Relaxed structures from a DFT study of an SnS-type monolayer of GeSe; at -2% strain along the armchair axis with the other axis held

They can include metastable forms, forms that only their symmetry keeps from distorting, and reference structures, such as a clean host or a free molecule. Many lattices were held, and may come from another functional.

A free-standing sheet (2 Ge and 2 Se atoms), relaxed in r2SCAN+rVV10:
4
Lattice="4.5234 0 0 0 3.7723 0 0 0 17" pbc="T T F"
Se 0.206 0 7.212
Ge 2.467 1.886 7.343
Ge 0.206 0 9.657
Se 2.467 1.886 9.788

A free-standing sheet (2 Ge and 2 Se atoms), relaxed in r2SCAN+rVV10:
4
Lattice="4.5234 0 0 0 3.7723 0 0 0 17" pbc="T T F"
Ge 2.732 1.886 7.195
Se 4.465 0 7.294
Se 2.203 1.886 9.664
Ge 0.47 0 9.763

A free-standing sheet (2 Ge and 2 Se atoms), relaxed in r2SCAN+rVV10:
4
Lattice="4.5234 0 0 0 3.7723 0 0 0 17" pbc="T T F"
Ge 2.05 1.886 7.204
Se 0.27 0 7.279
Se 2.403 1.886 9.721
Ge 0.623 0 9.796

A free-standing sheet (2 Ge and 2 Se atoms), relaxed in r2SCAN+rVV10:
4
Lattice="4.5234 0 0 0 3.7723 0 0 0 17" pbc="T T F"
Se 0.206 3.653 7.235
Ge 2.467 2.006 7.325
Ge 0.206 0.119 9.675
Se 2.467 1.767 9.765

A free-standing sheet (2 Ge and 2 Se atoms), relaxed in r2SCAN+rVV10 while held at one point of the path of reversal:
4
Lattice="4.5234 0 0 0 3.7723 0 0 0 17" pbc="T T F"
Ge 2.046 1.886 7.179
Se 0.268 0.001 7.262
Se 2.405 1.887 9.696
Ge 0.626 3.771 9.78

A free-standing sheet (2 Ge and 2 Se atoms), relaxed in r2SCAN with the lattice free:
4
Lattice="4.7529 0 0 0 3.7529 0 0 0 17" pbc="T T F"
Ge 2.916 1.876 7.196
Se 4.645 0 7.356
Se 2.269 1.876 9.644
Ge 0.54 0 9.804

A free-standing sheet (2 Ge and 2 Se atoms), relaxed in r2SCAN:
4
Lattice="4.6578 0 0 0 3.7529 0 0 0 17" pbc="T T F"
Se 0.212 0 7.216
Ge 2.541 1.876 7.354
Ge 0.212 0 9.646
Se 2.541 1.876 9.784

A free-standing sheet (2 Ge and 2 Se atoms), relaxed in r2SCAN:
4
Lattice="4.6578 0 0 0 3.7529 0 0 0 17" pbc="T T F"
Ge 2.84 1.877 7.176
Se 4.57 0 7.322
Se 2.241 1.877 9.636
Ge 0.511 3.753 9.782

A free-standing sheet (2 Ge and 2 Se atoms), relaxed in r2SCAN:
4
Lattice="4.6578 0 0 0 3.7529 0 0 0 17" pbc="T T F"
Ge 2.047 1.876 7.165
Se 0.281 0 7.318
Se 2.472 1.876 9.682
Ge 0.706 0 9.835

A free-standing sheet (2 Ge and 2 Se atoms), relaxed in r2SCAN:
4
Lattice="4.6578 0 0 0 3.7529 0 0 0 17" pbc="T T F"
Se 0.212 3.611 7.247
Ge 2.541 2.019 7.332
Ge 0.212 0.142 9.668
Se 2.541 1.734 9.753

A free-standing sheet (2 Ge and 2 Se atoms), relaxed in r2SCAN while held at one point of the path of reversal:
4
Lattice="4.6578 0 0 0 3.7529 0 0 0 17" pbc="T T F"
Ge 2.052 1.876 7.151
Se 0.284 0 7.29
Se 2.468 1.876 9.669
Ge 0.701 0.001 9.808

A free-standing sheet (2 Ge and 2 Se atoms), relaxed in PBEsol:
4
Lattice="3.9892 0 0 0 3.9433 0 0 0 17" pbc="T T F"
Se 0.087 0.001 7.186
Ge 2.271 1.97 7.357
Ge 0.276 0 9.685
Se 2.081 1.972 9.856

A free-standing sheet (2 Ge and 2 Se atoms), relaxed in PBEsol:
4
Lattice="3.9892 0 0 0 3.9433 0 0 0 17" pbc="T T F"
Se 0.181 0 7.158
Ge 2.176 1.972 7.349
Ge 0.181 0 9.651
Se 2.176 1.972 9.842

A free-standing sheet (2 Ge and 2 Se atoms), relaxed in PBEsol:
4
Lattice="3.9892 0 0 0 3.9433 0 0 0 17" pbc="T T F"
Se 0.181 3.862 7.163
Ge 2.176 2.053 7.34
Ge 0.181 0.081 9.66
Se 2.176 1.891 9.837

A free-standing sheet (2 Ge and 2 Se atoms), relaxed in PBEsol while held at one point of the path of reversal:
4
Lattice="3.9892 0 0 0 3.9433 0 0 0 17" pbc="T T F"
Se 0.181 3.863 7.184
Ge 2.175 2.052 7.361
Ge 0.182 0.08 9.681
Se 2.176 1.892 9.857

A free-standing sheet (2 Ge and 2 Se atoms), relaxed in LDA:
4
Lattice="3.9453 0 0 0 3.9126 0 0 0 17" pbc="T T F"
Se 0.09 0 7.194
Ge 2.242 1.956 7.359
Ge 0.268 0 9.683
Se 2.063 1.957 9.847

A free-standing sheet (2 Ge and 2 Se atoms), relaxed in LDA:
4
Lattice="3.9453 0 0 0 3.9126 0 0 0 17" pbc="T T F"
Se 0.179 0 7.167
Ge 2.152 1.956 7.349
Ge 0.179 0 9.651
Se 2.152 1.956 9.833

A free-standing sheet (2 Ge and 2 Se atoms), relaxed in LDA:
4
Lattice="3.9453 0 0 0 3.9126 0 0 0 17" pbc="T T F"
Se 0.179 3.833 7.172
Ge 2.152 2.036 7.341
Ge 0.179 0.079 9.659
Se 2.152 1.877 9.828

A free-standing sheet (2 Ge and 2 Se atoms), relaxed in LDA while held at one point of the path of reversal:
4
Lattice="3.9453 0 0 0 3.9126 0 0 0 17" pbc="T T F"
Se 0.179 3.834 7.193
Ge 2.151 2.035 7.362
Ge 0.18 0.078 9.68
Se 2.152 1.878 9.848
